Relaxed point defects in AuNCa3 (Pm-3m)

Each is one defect in a periodic cell, named by the atoms that it adds and removes. Nearby atoms may have rearranged, and its site needn't be the most stable one. Unless it was free, the lattice is the bulk crystal's, which may come from another functional.

One N vacancy (Au10Ca30N9), relaxed in r2SCAN:
49
Lattice="-4.8041 0 -9.6083 4.8041 -9.6083 0 -9.6083 -9.6083 -4.8041" pbc="T T T"
Au -9.558 -19.16 -14.361
Ca -7.189 -14.263 -12.013
Ca -9.608 -12.01 -12.01
N -7.201 -11.988 -12.016
Ca -12.028 -9.758 -12.008
Ca -9.46 -7.21 -11.994
Au -9.548 -14.465 -9.671
Au -4.855 -14.469 -9.659
Au -9.662 -9.559 -9.659
Ca -7.205 -11.984 -9.6
Ca -2.402 -12.01 -9.608
Au -4.803 -9.608 -9.609
Ca -7.18 -7.214 -9.601
Ca -2.428 -7.199 -9.616
Au -4.805 -4.804 -9.607
Ca -7.218 -16.82 -9.467
Ca -4.804 -16.815 -7.206
Ca -7.21 -14.4 -7.196
Ca -2.417 -14.4 -7.234
Ca -9.602 -12 -7.205
N -7.206 -12.01 -7.206
Ca -4.811 -12.02 -7.207
N -2.413 -12.009 -7.207
Ca -7.203 -9.62 -7.217
Ca -2.438 -9.619 -7.218
N -7.208 -7.206 -7.22
Ca -4.804 -7.2 -7.224
N -2.424 -7.206 -7.206
Ca -0.148 -7.202 -7.222
Ca -2.435 -4.8 -7.202
Ca -4.827 -2.425 -7.199
N -2.407 -2.424 -7.2
Au 0.054 -9.554 -4.864
Ca -7.194 -7.201 -4.945
Au -4.75 -14.462 -4.754
Ca -7.208 -12.037 -4.812
Ca -2.409 -11.98 -4.82
Ca -2.402 -7.206 -4.804
Ca -2.395 -2.432 -4.789
Au -4.865 -9.556 -4.741
Au -4.858 -4.858 -4.744
Ca 0.023 -11.988 -2.41
Ca -2.37 -9.612 -2.406
Ca 2.417 -9.621 -2.374
N -2.38 -7.207 -2.402
Ca 0 -7.212 -2.384
N 2.404 -7.206 -2.388
Ca -2.366 -4.794 -2.39
N -2.391 -2.403 -2.401
